Relaxed structures from a DFT study of these cases:
- Al on Ga's site with added H near the interface of amorphous SiO2 on amorphous InGaZnO4 (model 2)
- Al on Ga's site near the interface of amorphous SiO2 on amorphous InGaZnO4 (model 2)

They can include metastable forms and reference structures, such as a clean host or a free molecule. Learned potentials proposed many of the starting structures, and made any amorphous part.

A periodic cell (AlGa19HIn20O150Si35Zn20, charge +1), relaxed in r2SCAN:
246
Lattice="11 0 0 0 11 0 0 0 26.7144" pbc="T T T"
In 10.993 9.039 0.046
In 8.399 5.789 0.07
Zn 9.017 1.161 0.22
O 6.979 1.454 0.16
O 3.529 9.06 0.157
O 7.242 3.957 0.523
Zn 10.722 3.517 0.602
O 6.714 6.911 0.737
Zn 5.876 0.162 0.946
O 6.79 9.484 0.896
O 9.739 10.548 0.977
Ga 2.541 10.527 1.099
Zn 2.661 7.572 1.231
O 9.735 7.808 1.274
Zn 2.353 2.562 1.701
O 3.95 6.244 1.68
O 4.22 0.07 1.79
O 9.539 2.412 1.789
O 1.434 9.186 1.808
O 1.013 4.093 2.008
O 9.07 5.335 2.079
O 1.614 0.861 2.152
In 8.492 9.225 2.237
Zn 10.715 6.552 2.317
Zn 10.561 0.729 2.426
In 7.883 3.448 2.558
In 5.714 6.669 2.573
O 3.498 3.321 2.988
O 1.48 6.844 2.951
In 2.829 5.25 3.171
O 6.596 2.024 3.369
O 7.456 7.655 3.448
Ga 4.55 10.284 3.457
O 8.94 10.808 3.522
O 6.743 5.08 3.637
Ga 1.616 8.61 3.623
O 3.522 8.774 3.701
In 0.051 3.61 3.777
Ga 8.482 6.001 3.806
O 6.349 10.198 3.754
Zn 4.808 2.406 4.022
Zn 1.912 0.845 4.228
O 0.155 1.647 4.262
Ga 7.37 0.661 4.371
O 9.133 4.075 4.377
O 4.427 6.272 4.406
O 10.054 6.759 4.395
O 3.842 0.641 4.491
O 0.906 10.029 4.617
Zn 10.086 0.097 5.137
O 1.523 4.66 5.086
Zn 6.866 8.693 5.098
Ga 5.718 5.158 5.313
Ga 3.713 7.736 5.431
O 1.788 7.808 5.543
O 8.596 1.31 5.631
O 4.558 3.664 5.601
In 0.264 6.364 6.047
O 5.013 9.036 5.962
Ga 2.76 3.649 6.138
O 6.627 6.738 6.133
O 8.282 9.565 6.106
O 6.136 0.981 6.266
O 2.376 1.827 6.305
In 8.966 3.222 6.338
O 7.022 4.234 6.41
In 4.265 0.105 6.518
Ga 1.081 9.499 6.46
O 10.976 10.985 6.936
O 9.524 5.333 7.048
O 3.95 6.702 7.019
Zn 7.812 0.369 7.269
Zn 6.122 2.696 7.256
O 10.826 3.01 7.331
Ga 7.71 5.798 7.323
O 2.67 9.905 7.284
Ga 0.875 1.509 7.38
O 10.857 8.327 7.435
Zn 5.546 7.772 7.47
Ga 9.034 8.832 7.57
O 2.798 4.145 7.91
O 8.041 2.268 8.121
O 1.03 6.086 8.185
Zn 10.795 4.58 8.414
Ga 2.963 5.985 8.358
O 8.196 7.391 8.363
O 4.382 0.635 8.617
O 8.354 10.118 8.785
Zn 3.361 2.537 8.865
O 5.4 3.083 9.002
O 1.641 1.556 9.07
O 7.257 5.187 9.089
O 5.411 8.727 9.057
Ga 0.643 7.826 9.206
In 3.541 9.698 9.174
O 2.549 7.72 9.545
Ga 8.592 2.692 9.796
O 4.196 5.773 9.797
Ga 8.722 6.193 9.824
Ga 5.674 4.657 9.92
O 0.492 9.592 10.016
Zn 9.805 10.562 10.017
O 9.948 1.503 10.206
O 9.573 4.361 10.173
O 10.323 7.089 10.244
In 7.033 8.96 10.284
In 5.287 1.357 10.414
H 1.093 4.427 10.359
Ga 0.681 1.924 10.534
O 3.72 2.678 10.881
O 7.354 2.152 11.098
O 1.172 3.779 11.074
Ga 3.697 7.039 11.149
O 3.463 10.545 11.071
O 7.873 7.122 11.184
O 6.076 10.627 11.298
O 8.714 9.736 11.529
In 1.552 10.058 11.741
Al 2.897 3.839 11.814
O 5.937 4.735 11.758
O 5.286 7.856 11.882
O 0.968 1.097 12.11
Zn 10.255 4.643 12.094
O 3.059 5.572 12.237
In 9.651 7.953 12.259
O 2.683 8.194 12.29
In 7.597 0.377 12.465
Zn 6.955 3.378 12.674
O 10.767 6.29 12.847
In 6.676 6.428 12.769
In 4.385 9.627 12.765
Zn 1.462 6.979 13.187
O 0.293 9.053 13.292
O 8.244 4.683 13.44
O 6.183 1.854 13.505
O 2.7 3.348 13.465
O 10.41 3.393 13.692
O 8.992 0.715 13.838
O 8.164 7.556 13.839
O 2.443 10.46 13.798
In 1.033 2.035 13.936
O 5.639 10.476 14.158
In 3.501 5.053 14.321
O 5.322 6.188 14.43
Si 1.135 9.824 14.484
Si 9.22 4.045 14.623
Si 5.626 0.981 14.768
O 0.18 0.053 14.994
O 2.177 6.464 15.087
Si 9.531 10.981 15.139
O 4.166 1.491 15.264
O 8.978 9.488 15.33
O 8.256 3.034 15.437
Si 8.177 8.098 15.367
O 4.033 8.205 15.589
Si 5.32 7.223 15.721
O 1.431 8.872 15.742
O 1.674 2.463 15.776
O 9.874 4.985 15.782
O 6.611 8.15 15.809
O 6.614 1.119 16.058
Si 2.532 7.74 16.056
Si 3.2 2.389 16.182
O 3.921 3.959 16.178
O 9.212 0.802 16.482
Si 7.987 1.849 16.511
O 8.88 7.214 16.499
O 5.109 6.212 16.966
Si 9.413 5.823 17.103
Si 4.672 4.737 17.458
O 2.574 7.509 17.634
O 3.207 1.94 17.715
O 5.934 3.881 17.893
O 8.248 5.057 17.919
O 7.988 2.413 18.018
O 10.571 6.169 18.171
O 0.768 0.783 18.418
Si 7.42 3.822 18.546
O 3.632 4.836 18.657
Si 2.036 1.769 18.817
Si 2.59 7.921 19.206
O 1.416 3.191 19.269
O 9.868 9.78 19.256
O 3.003 9.459 19.456
Si 10.865 0.05 19.569
Si 10.866 6.553 19.73
O 1.139 7.538 19.776
O 2.893 1.08 20.008
O 3.658 7.044 20.021
O 7.396 3.856 20.151
Si 3.806 5.453 20.16
O 9.941 1.141 20.355
O 9.694 7.432 20.442
O 0.14 5.153 20.517
Si 2.562 10.593 20.542
Si 9.292 8.996 20.607
O 0.964 10.489 20.631
Si 1.272 3.994 20.67
O 5.279 5.234 20.702
O 2.669 4.739 21.046
O 7.699 9.057 20.963
Si 6.503 4.448 21.375
Si 9.397 0.599 21.795
O 0.993 2.867 21.792
O 9.823 9.986 21.837
O 7.774 0.55 21.887
O 3.186 10.452 21.995
O 7.344 5.484 22.248
Si 7.241 10.025 22.218
O 5.863 3.255 22.25
O 5.651 9.889 22.317
O 10.039 1.525 22.948
Si 4.4 10.613 23.025
Si 0.463 2.271 23.187
O 4.858 1.117 23.376
O 9.618 4.993 23.401
O 8.815 7.413 23.361
Si 8.26 5.889 23.513
Si 5.298 2.64 23.613
O 7.841 9.745 23.708
O 1.387 1.222 24.032
O 3.947 3.38 24.184
O 0.476 3.489 24.235
O 0.935 6.02 24.282
Si 8.87 8.677 24.374
O 3.899 9.935 24.393
Si 10.777 4.903 24.497
O 6.453 2.822 24.75
O 3.204 7.368 24.81
O 10.309 9.183 24.827
O 7.548 5.643 24.914
Si 2.048 6.388 25.396
O 5.577 8.316 25.448
Si 3.998 8.669 25.378
Si 1.206 1.274 25.656
Si 3.46 3.539 25.715
O 8.162 8.191 25.784
O 2.748 4.973 25.92
O 10.233 4.919 26.048
O 10.786 1.836 26.199
O 2.379 2.374 26.259
O 1.534 10.815 26.262
Si 6.363 2.913 26.369
Si 6.738 8.253 26.536
O 1.294 7.157 26.603
O 4.758 3.191 26.672

A periodic cell (AlGa19HIn20O150Si35Zn20, charge +1), relaxed in r2SCAN:
246
Lattice="11 0 0 0 11 0 0 0 26.7144" pbc="T T T"
In 8.399 5.779 0.08
In 10.988 9.034 0.056
Zn 9.022 1.16 0.231
O 6.983 1.449 0.167
O 3.525 9.048 0.162
O 7.249 3.949 0.541
Zn 10.73 3.514 0.609
O 6.714 6.902 0.743
O 6.791 9.476 0.905
Zn 5.882 0.159 0.96
O 9.738 10.546 0.991
Ga 2.543 10.514 1.103
Zn 2.659 7.558 1.237
O 9.733 7.809 1.29
Zn 2.362 2.551 1.705
O 3.954 6.236 1.688
O 4.222 0.056 1.798
O 9.55 2.409 1.802
O 1.435 9.174 1.816
O 1.026 4.079 2.01
O 9.082 5.329 2.091
O 1.616 0.851 2.152
Zn 10.715 6.553 2.33
In 8.49 9.228 2.255
Zn 10.563 0.722 2.439
In 7.897 3.441 2.581
In 5.72 6.661 2.581
O 3.509 3.311 2.991
O 1.483 6.829 2.955
In 2.836 5.239 3.181
O 6.606 2.015 3.38
O 7.463 7.648 3.456
Ga 4.558 10.271 3.466
O 8.946 10.811 3.543
O 6.757 5.074 3.641
Ga 1.617 8.594 3.633
O 3.526 8.762 3.706
In 0.061 3.602 3.779
Ga 8.494 5.996 3.819
O 6.359 10.194 3.755
Zn 4.816 2.395 4.019
Zn 1.919 0.82 4.22
O 0.178 1.642 4.276
Ga 7.371 0.66 4.404
O 9.154 4.07 4.402
O 4.44 6.259 4.411
O 10.059 6.755 4.422
O 3.843 0.632 4.494
O 0.913 10.018 4.622
O 1.543 4.633 5.094
Zn 6.87 8.691 5.106
Zn 10.098 0.108 5.152
Ga 5.736 5.152 5.319
Ga 3.716 7.727 5.433
O 1.787 7.791 5.546
O 4.581 3.646 5.616
O 8.614 1.327 5.65
O 5.015 9.029 5.966
In 0.265 6.332 6.078
O 6.646 6.739 6.136
O 8.281 9.568 6.119
O 6.147 0.952 6.246
Ga 2.776 3.623 6.152
O 2.413 1.799 6.363
In 9.028 3.228 6.391
O 7.053 4.235 6.402
In 4.257 0.104 6.527
Ga 1.086 9.482 6.464
O 10.985 10.972 6.945
O 3.959 6.69 7.011
O 9.572 5.304 7.105
Zn 6.13 2.685 7.194
Zn 7.829 0.374 7.279
Ga 7.763 5.803 7.296
O 2.674 9.885 7.294
Ga 0.9 1.474 7.434
O 10.873 2.992 7.412
Zn 5.551 7.761 7.473
O 10.864 8.329 7.457
Ga 9.047 8.835 7.576
O 2.801 4.135 7.92
O 8.031 2.264 8.129
O 1.054 6.11 8.171
Ga 2.956 5.979 8.343
O 8.218 7.386 8.369
O 4.393 0.608 8.632
Zn 10.955 4.53 8.57
O 8.368 10.118 8.794
Zn 3.307 2.514 8.897
O 5.368 3.054 8.937
O 1.647 1.451 9.133
O 7.257 5.188 9.055
O 5.418 8.71 9.066
Ga 0.65 7.812 9.218
In 3.55 9.692 9.183
O 2.558 7.724 9.574
Ga 5.649 4.663 9.726
O 4.25 5.836 9.728
Ga 8.604 2.714 9.791
Ga 8.732 6.17 9.816
Zn 9.825 10.582 10.015
O 9.542 4.382 10.137
O 0.471 9.553 10.072
O 9.934 1.51 10.223
O 10.335 7.058 10.257
In 7.049 8.967 10.269
In 5.287 1.366 10.411
Ga 0.667 1.986 10.564
O 3.751 2.7 10.91
O 1.12 3.767 10.963
O 7.34 2.221 11.102
Ga 3.696 7.049 11.134
O 3.473 10.498 11.101
O 7.866 7.103 11.181
O 6.1 10.646 11.28
O 8.721 9.735 11.53
Al 2.72 3.79 11.744
O 5.894 4.768 11.677
In 1.552 10.08 11.76
Zn 10.62 4.687 11.886
H 4.933 4.884 11.928
O 5.294 7.858 11.904
O 0.913 1.074 12.138
O 3.387 5.424 12.166
In 9.661 7.95 12.215
O 2.676 8.118 12.324
In 7.615 0.4 12.436
Zn 6.986 3.376 12.694
In 6.722 6.511 12.836
In 4.375 9.604 12.803
O 10.761 6.293 12.866
Zn 1.348 7.147 13.326
O 2.485 3.435 13.442
O 0.302 9.03 13.355
O 6.146 1.867 13.467
O 8.032 4.8 13.49
O 10.282 3.508 13.603
O 9.009 0.769 13.807
O 2.461 10.421 13.808
In 0.858 2.122 13.913
O 8.216 7.628 13.854
O 5.624 10.496 14.17
In 3.39 5.073 14.306
O 5.27 6.188 14.405
Si 1.141 9.858 14.521
Si 9.13 4.168 14.562
Si 5.599 1.012 14.748
O 0.164 0.079 14.99
Si 9.515 0.043 15.13
O 2.127 6.515 15.119
O 4.135 1.537 15.221
O 8.217 3.103 15.381
Si 8.171 8.161 15.384
O 8.9 9.586 15.361
O 4.02 8.22 15.59
O 1.606 2.45 15.746
O 9.791 5.085 15.738
Si 5.29 7.211 15.704
O 6.593 8.123 15.782
O 1.434 8.931 15.803
O 6.598 1.181 16.028
Si 3.134 2.395 16.144
Si 2.524 7.781 16.092
O 3.839 3.979 16.161
O 9.212 0.907 16.447
Si 7.967 1.931 16.468
O 8.898 7.323 16.537
O 5.064 6.208 16.95
Si 9.361 5.886 17.094
Si 4.612 4.738 17.444
O 3.158 1.934 17.675
O 2.582 7.524 17.662
O 5.878 3.883 17.875
O 8.154 5.141 17.873
O 7.98 2.493 17.975
O 10.529 6.147 18.176
O 0.742 0.767 18.418
Si 7.372 3.88 18.516
O 3.594 4.847 18.66
Si 2.008 1.76 18.799
Si 2.57 7.919 19.238
O 1.388 3.179 19.26
O 9.863 9.765 19.268
O 2.988 9.452 19.495
Si 10.847 0.043 19.581
Si 10.838 6.537 19.732
O 1.107 7.529 19.772
O 2.887 1.08 19.98
O 7.373 3.901 20.122
O 3.625 7.033 20.06
Si 3.776 5.44 20.173
O 9.913 1.13 20.36
O 9.669 7.416 20.447
O 0.119 5.138 20.517
Si 9.276 8.983 20.616
Si 2.551 10.611 20.556
Si 1.245 3.973 20.667
O 5.245 5.219 20.721
O 0.954 10.509 20.65
O 7.683 9.047 20.969
O 2.642 4.712 21.051
Si 6.492 4.453 21.375
Si 9.38 0.586 21.804
O 0.967 2.842 21.785
O 9.809 9.974 21.844
O 7.757 0.537 21.897
O 3.18 10.502 22.009
Si 7.225 10.012 22.227
O 5.886 3.241 22.251
O 7.333 5.487 22.251
O 5.634 9.875 22.32
O 10.024 1.509 22.958
Si 4.399 10.617 23.039
Si 0.449 2.256 23.191
O 4.888 1.108 23.404
O 9.611 4.988 23.402
O 8.813 7.409 23.367
Si 8.254 5.885 23.519
Si 5.32 2.638 23.621
O 7.827 9.732 23.716
O 1.378 1.213 24.035
O 3.964 3.376 24.185
O 0.468 3.481 24.23
O 0.931 6.011 24.285
Si 8.865 8.672 24.382
O 3.891 9.926 24.398
Si 10.771 4.895 24.498
O 6.47 2.83 24.76
O 3.203 7.358 24.813
O 10.302 9.183 24.836
O 7.546 5.639 24.921
Si 2.047 6.378 25.398
Si 3.997 8.661 25.383
O 5.576 8.313 25.456
Si 1.208 1.266 25.66
Si 3.467 3.531 25.715
O 8.161 8.182 25.792
O 2.749 4.963 25.917
O 10.229 4.908 26.05
O 10.79 1.833 26.206
O 2.386 2.364 26.254
O 1.534 10.806 26.267
Si 6.371 2.91 26.38
Si 6.737 8.247 26.545
O 1.292 7.147 26.607
O 4.763 3.185 26.674

A periodic cell (AlGa19HIn20O150Si35Zn20, charge +1), relaxed in r2SCAN:
246
Lattice="11 0 0 0 11 0 0 0 26.7144" pbc="T T T"
In 10.985 9.038 0.049
In 8.379 5.828 0.092
O 3.465 9.094 0.056
Zn 9.026 1.177 0.243
O 6.989 1.474 0.192
Zn 10.717 3.542 0.613
O 7.232 3.978 0.56
O 6.625 6.922 0.711
O 6.768 9.494 0.901
Zn 5.876 0.186 0.965
O 9.736 10.552 0.993
Ga 2.532 10.52 1.092
Zn 2.664 7.58 1.198
O 9.716 7.811 1.273
Zn 2.358 2.55 1.717
O 3.926 6.261 1.711
O 4.22 0.023 1.796
O 9.558 2.426 1.825
O 1.463 9.16 1.82
O 1.024 4.073 2.015
O 9.066 5.349 2.094
O 1.621 0.847 2.162
In 8.472 9.239 2.24
Zn 10.565 0.718 2.45
Zn 10.691 6.584 2.357
In 7.884 3.45 2.582
In 5.699 6.673 2.592
O 3.514 3.316 2.993
O 1.459 6.829 2.98
In 2.811 5.24 3.188
O 6.607 2.011 3.388
O 7.452 7.653 3.435
Ga 4.564 10.257 3.47
O 8.949 10.81 3.543
O 6.739 5.078 3.641
Ga 1.661 8.579 3.646
O 3.561 8.738 3.735
In 0.036 3.578 3.768
Ga 8.476 6.001 3.83
O 6.364 10.195 3.783
Zn 4.814 2.386 4.03
Zn 1.926 0.809 4.246
O 0.174 1.621 4.283
Ga 7.384 0.663 4.411
O 9.139 4.076 4.403
O 10.034 6.771 4.439
O 3.859 0.615 4.508
O 4.417 6.236 4.454
O 0.943 9.992 4.642
O 1.522 4.62 5.084
Zn 6.894 8.684 5.111
Zn 10.091 0.081 5.166
Ga 5.732 5.131 5.326
Ga 3.742 7.691 5.503
O 4.572 3.628 5.62
O 1.828 7.76 5.589
O 8.62 1.333 5.664
O 5.036 9 6.003
Ga 2.76 3.6 6.121
In 0.256 6.33 6.081
O 6.665 6.747 6.096
O 8.307 9.591 6.104
O 6.153 0.972 6.293
O 2.396 1.778 6.336
In 9.016 3.24 6.4
O 7.04 4.234 6.418
In 4.295 0.063 6.538
Ga 1.12 9.475 6.484
O 10.996 10.961 6.952
O 9.56 5.305 7.099
O 4.025 6.658 7.133
Zn 7.836 0.411 7.3
Zn 6.131 2.705 7.275
Ga 7.757 5.824 7.287
O 2.708 9.866 7.321
Ga 0.885 1.489 7.418
O 10.862 3.004 7.416
Zn 5.635 7.759 7.507
O 10.894 8.325 7.455
Ga 9.092 8.874 7.559
O 2.786 4.079 7.894
O 8.031 2.307 8.167
O 1.039 6.098 8.186
O 8.252 7.43 8.324
Ga 2.916 5.913 8.355
Zn 10.89 4.54 8.601
O 4.419 0.6 8.661
Zn 3.367 2.413 8.803
O 8.437 10.172 8.785
O 5.34 3.062 9.018
O 7.101 5.373 9.016
O 1.662 1.458 9.104
O 5.474 8.74 9.078
Ga 0.651 7.806 9.239
In 3.58 9.66 9.216
O 2.6 7.673 9.606
Ga 8.653 6.258 9.831
Ga 8.565 2.742 9.857
Ga 5.663 4.642 9.889
O 3.827 5.414 10.017
O 0.558 9.576 10.021
Zn 9.935 10.65 9.974
O 9.447 4.455 10.131
O 9.964 1.592 10.277
O 10.325 7.077 10.28
In 7.109 9.099 10.266
In 5.251 1.339 10.505
Ga 0.738 2.062 10.539
O 1.117 3.886 10.821
O 3.667 2.694 11.039
O 7.299 2.217 11.135
Al 2.861 4.226 11.112
O 3.517 10.51 11.118
O 7.859 7.275 11.178
Ga 3.533 7.049 11.255
O 6.166 10.652 11.396
O 8.838 9.858 11.516
O 6.067 4.858 11.623
Zn 10.597 4.792 11.832
In 1.57 10.082 11.78
O 5.144 7.79 11.889
O 0.99 1.107 12.075
O 2.803 5.51 12.347
In 9.65 8.031 12.28
In 7.839 0.529 12.403
O 2.551 8.179 12.375
In 6.681 6.486 12.775
In 4.418 9.597 12.825
H 4.197 2.975 12.94
Zn 6.594 3.433 12.881
O 10.673 6.338 12.916
Zn 1.379 6.955 13.341
O 0.244 9.179 13.369
O 6.449 1.593 13.605
O 4.69 3.517 13.576
O 10.207 3.576 13.553
O 7.896 4.809 13.639
O 9.386 0.783 13.808
In 0.451 1.942 13.847
O 8.124 7.708 13.842
O 2.508 10.423 13.83
In 3.592 5.073 14.264
O 5.591 10.299 14.337
O 5.313 6.364 14.432
Si 1.208 9.822 14.539
O 2.143 2.921 14.583
Si 9.049 4.164 14.581
Si 5.726 0.816 14.859
O 2.237 6.425 15.123
Si 9.649 0.013 15.208
O 0.325 0.075 15.181
O 4.286 1.409 15.344
O 8.922 9.608 15.35
O 8.247 3.003 15.394
Si 8.171 8.176 15.391
Si 3.173 2.478 15.757
O 9.789 5 15.781
Si 5.333 7.258 15.8
O 4.034 8.228 15.78
O 1.436 8.809 15.764
O 6.65 8.148 15.959
Si 2.537 7.688 16.129
O 6.707 1.013 16.158
O 3.897 3.95 16.178
O 9.305 0.897 16.492
Si 8.023 1.878 16.528
O 8.993 7.308 16.461
O 2.342 1.989 17.031
O 5.115 6.163 16.984
Si 9.365 5.874 17.09
Si 4.653 4.689 17.448
O 2.471 7.402 17.698
O 5.906 3.818 17.899
O 8.127 5.171 17.872
O 8.061 2.507 18.009
O 10.509 6.124 18.202
O 0.444 0.731 18.307
Si 1.728 1.731 18.488
Si 7.4 3.881 18.529
O 3.607 4.749 18.649
O 1.252 3.113 19.179
Si 2.515 7.832 19.264
O 9.81 9.684 19.31
O 2.853 0.997 19.405
O 2.967 9.36 19.488
Si 10.734 0.011 19.574
Si 10.8 6.482 19.767
O 1.06 7.487 19.849
O 7.39 3.912 20.138
O 3.569 6.931 20.071
Si 3.741 5.338 20.163
Si 2.563 10.689 20.329
O 9.809 1.079 20.378
O 0.077 5.065 20.522
O 9.627 7.344 20.498
Si 1.183 3.874 20.612
O 0.971 10.612 20.559
Si 9.246 8.913 20.666
O 5.198 5.133 20.752
O 2.597 4.576 20.995
O 7.657 8.986 21.015
Si 6.477 4.412 21.39
O 0.925 2.733 21.73
Si 9.333 0.534 21.835
O 3.275 10.857 21.753
O 7.713 0.485 21.924
O 9.808 9.93 21.865
Si 7.167 9.966 22.241
O 5.91 3.169 22.257
O 7.275 5.469 22.282
O 5.574 9.844 22.278
Si 4.348 10.655 22.934
O 9.987 1.464 22.976
Si 0.417 2.215 23.168
O 9.573 4.975 23.398
O 8.784 7.391 23.38
O 4.929 1.054 23.5
Si 8.217 5.87 23.532
Si 5.34 2.603 23.643
O 7.767 9.699 23.731
O 1.351 1.195 24.035
O 3.973 3.346 24.182
O 0.445 3.47 24.172
O 3.709 9.838 24.171
O 0.912 5.992 24.278
Si 8.823 8.655 24.393
Si 10.745 4.878 24.481
O 6.484 2.842 24.778
O 3.211 7.31 24.796
O 10.257 9.178 24.844
O 7.521 5.633 24.941
Si 3.938 8.685 25.281
Si 2.035 6.355 25.385
O 5.541 8.438 25.407
Si 1.181 1.273 25.658
Si 3.462 3.512 25.707
O 8.113 8.169 25.801
O 2.732 4.938 25.907
O 10.203 4.902 26.034
O 10.771 1.863 26.201
O 2.38 2.346 26.247
O 1.479 10.814 26.28
Si 6.37 2.93 26.395
Si 6.673 8.276 26.526
O 1.29 7.143 26.589
O 4.755 3.18 26.678

A periodic cell (AlGa19HIn20O150Si35Zn20, charge +1), relaxed in HSE06:
246
Lattice="11 0 0 0 11 0 0 0 26.7144" pbc="T T T"
O 6.959 1.425 0.15
In 8.336 5.727 0.059
In 10.997 9.039 0.056
O 3.49 9.079 0.064
Zn 9.016 1.153 0.208
Zn 10.705 3.522 0.613
O 7.212 3.921 0.555
O 6.663 6.88 0.722
Zn 5.87 0.112 0.915
O 6.802 9.445 0.908
O 9.75 10.552 0.979
Ga 2.544 10.523 1.094
Zn 2.687 7.574 1.202
O 9.777 7.85 1.32
Zn 2.347 2.573 1.724
O 3.971 6.277 1.744
O 9.515 2.398 1.767
O 1.492 9.162 1.821
O 4.237 10.994 1.798
O 0.994 4.069 2.021
O 9.054 5.342 2.058
O 1.649 0.854 2.154
In 8.51 9.23 2.242
Zn 10.727 6.56 2.336
Zn 10.573 0.74 2.418
In 7.901 3.433 2.584
In 5.74 6.665 2.611
O 3.499 3.334 3.009
O 1.501 6.829 2.969
In 2.859 5.265 3.213
O 6.621 2.019 3.401
O 7.473 7.644 3.446
Ga 4.573 10.255 3.478
O 8.948 10.795 3.533
Ga 1.692 8.58 3.644
O 6.765 5.077 3.656
In 0.086 3.597 3.809
Ga 8.504 5.991 3.799
O 3.578 8.741 3.767
O 6.364 10.187 3.809
Zn 4.817 2.39 4.027
O 0.17 1.625 4.228
Zn 1.934 0.814 4.259
Ga 7.394 0.654 4.398
O 9.163 4.057 4.367
O 10.075 6.72 4.409
O 3.881 0.608 4.526
O 4.44 6.241 4.482
O 0.965 9.986 4.64
Zn 10.111 0.086 5.136
O 1.543 4.643 5.083
Zn 6.906 8.675 5.127
Ga 5.759 5.126 5.339
Ga 3.748 7.68 5.539
O 8.633 1.328 5.638
O 4.589 3.641 5.604
O 1.837 7.758 5.584
O 5.054 8.977 6.031
Ga 2.784 3.611 6.107
In 0.283 6.349 6.071
O 6.661 6.723 6.141
O 8.326 9.568 6.12
O 6.182 0.955 6.309
O 2.354 1.808 6.272
In 9.012 3.237 6.356
O 7.063 4.222 6.439
In 4.34 0.026 6.534
Ga 1.138 9.486 6.483
O 0.012 10.969 6.925
O 9.567 5.327 7.051
O 3.997 6.669 7.188
Zn 7.887 0.393 7.278
Zn 6.189 2.674 7.302
O 10.863 3.032 7.333
Ga 7.767 5.809 7.317
O 2.731 9.845 7.315
Ga 0.875 1.513 7.388
Zn 5.619 7.737 7.543
O 10.921 8.327 7.459
Ga 9.119 8.854 7.566
O 2.82 4.084 7.872
O 8.11 2.294 8.156
O 1.058 6.099 8.205
O 8.279 7.416 8.336
Ga 2.936 5.873 8.436
Zn 10.857 4.569 8.505
O 4.411 0.578 8.615
Zn 3.348 2.447 8.803
O 8.484 10.157 8.788
O 5.442 3.041 9.044
O 1.628 1.48 9.064
O 7.133 5.367 9.067
O 5.491 8.737 9.113
Ga 0.673 7.804 9.247
In 3.591 9.651 9.212
O 2.616 7.658 9.64
Ga 8.678 2.745 9.826
Ga 8.685 6.271 9.849
Ga 5.668 4.638 9.908
O 0.592 9.576 10.024
Zn 9.978 10.67 9.976
O 9.538 4.474 10.098
O 3.867 5.369 10.101
In 7.151 9.122 10.241
O 10.061 1.607 10.264
O 10.325 7.125 10.293
In 5.227 1.313 10.44
Ga 0.844 2.072 10.578
O 3.596 2.553 10.79
O 7.444 2.268 11.142
O 1.249 3.801 11.136
O 3.53 10.495 11.114
O 7.848 7.283 11.182
Ga 3.52 7.055 11.276
O 6.216 10.713 11.317
Al 3.038 4.088 11.459
O 8.844 9.869 11.521
O 6.008 4.846 11.686
In 1.574 10.085 11.783
Zn 10.71 4.803 11.853
O 5.125 7.8 11.957
O 0.968 1.065 12.112
In 9.628 8.042 12.283
In 7.819 0.552 12.37
O 2.764 5.675 12.377
O 2.567 8.261 12.395
Zn 6.828 3.448 12.701
In 6.658 6.511 12.774
In 4.351 9.59 12.847
O 10.657 6.369 12.91
O 3.92 3.606 13.052
H 3.907 2.69 13.337
Zn 1.354 7.031 13.326
O 0.24 9.171 13.393
O 6.348 1.756 13.512
O 10.175 3.578 13.565
O 7.902 4.842 13.65
O 9.275 0.784 13.831
In 0.382 1.939 13.836
O 8.096 7.705 13.848
O 2.472 10.467 13.869
In 3.526 5.185 14.296
O 5.542 10.441 14.256
O 5.298 6.329 14.466
Si 9.05 4.192 14.593
Si 1.169 9.86 14.556
Si 5.664 0.955 14.761
O 1.905 2.91 14.821
O 4.221 1.636 15.117
Si 9.577 0.008 15.214
O 0.244 0.099 15.17
O 2.167 6.496 15.157
O 8.251 3.034 15.41
Si 8.134 8.17 15.393
O 8.905 9.583 15.357
O 4.007 8.25 15.739
Si 3.086 2.529 15.822
O 9.782 5.031 15.786
Si 5.301 7.277 15.802
O 1.42 8.893 15.813
O 6.601 8.187 15.926
O 6.601 1.127 16.085
O 3.85 4.019 16.146
Si 2.506 7.754 16.143
O 9.192 0.863 16.504
Si 7.959 1.901 16.511
O 8.91 7.3 16.489
O 5.078 6.214 17.006
Si 9.345 5.88 17.101
O 2.564 1.933 17.191
Si 4.622 4.734 17.443
O 2.49 7.458 17.706
O 5.881 3.858 17.852
O 8.133 5.149 17.889
O 7.983 2.49 18.004
O 10.495 6.153 18.196
O 0.503 0.743 18.337
Si 7.361 3.88 18.519
Si 1.788 1.728 18.579
O 3.598 4.771 18.657
O 1.28 3.127 19.196
Si 2.521 7.854 19.276
O 9.82 9.7 19.297
O 2.968 9.377 19.514
Si 10.751 0.015 19.58
O 2.866 1.015 19.554
Si 10.8 6.498 19.759
O 1.067 7.487 19.843
O 7.339 3.899 20.121
O 3.575 6.951 20.074
Si 3.735 5.361 20.173
O 9.818 1.085 20.369
Si 2.555 10.668 20.402
O 0.07 5.076 20.503
O 9.635 7.366 20.487
Si 1.181 3.897 20.623
Si 9.25 8.931 20.65
O 0.961 10.594 20.583
O 5.184 5.15 20.768
O 2.586 4.611 21.004
O 7.663 9.001 20.998
Si 6.462 4.414 21.387
O 0.921 2.759 21.736
Si 9.34 0.541 21.825
O 9.807 9.94 21.85
O 3.248 10.775 21.829
O 7.724 0.486 21.927
Si 7.19 9.966 22.242
O 5.899 3.176 22.254
O 7.294 5.461 22.253
O 5.598 9.845 22.283
O 9.993 1.471 22.963
Si 4.373 10.634 22.962
Si 0.418 2.222 23.169
O 9.583 4.98 23.393
O 8.782 7.383 23.369
O 4.931 1.054 23.481
Si 8.222 5.862 23.512
Si 5.333 2.6 23.634
O 7.793 9.688 23.727
O 1.351 1.199 24.026
O 3.968 3.338 24.17
O 0.44 3.471 24.173
O 3.776 9.832 24.219
O 0.919 5.984 24.285
Si 8.838 8.634 24.394
Si 10.747 4.879 24.482
O 6.475 2.831 24.768
O 3.221 7.305 24.788
O 7.507 5.612 24.905
O 10.268 9.148 24.851
Si 3.968 8.656 25.303
Si 2.049 6.353 25.381
O 5.563 8.381 25.435
Si 1.189 1.271 25.65
Si 3.46 3.506 25.693
O 8.136 8.132 25.797
O 2.755 4.94 25.896
O 10.191 4.892 26.025
O 10.778 1.849 26.183
O 2.373 2.357 26.232
O 1.505 10.818 26.273
Si 6.351 2.884 26.383
Si 6.709 8.228 26.537
O 1.315 7.138 26.587
O 4.745 3.154 26.661
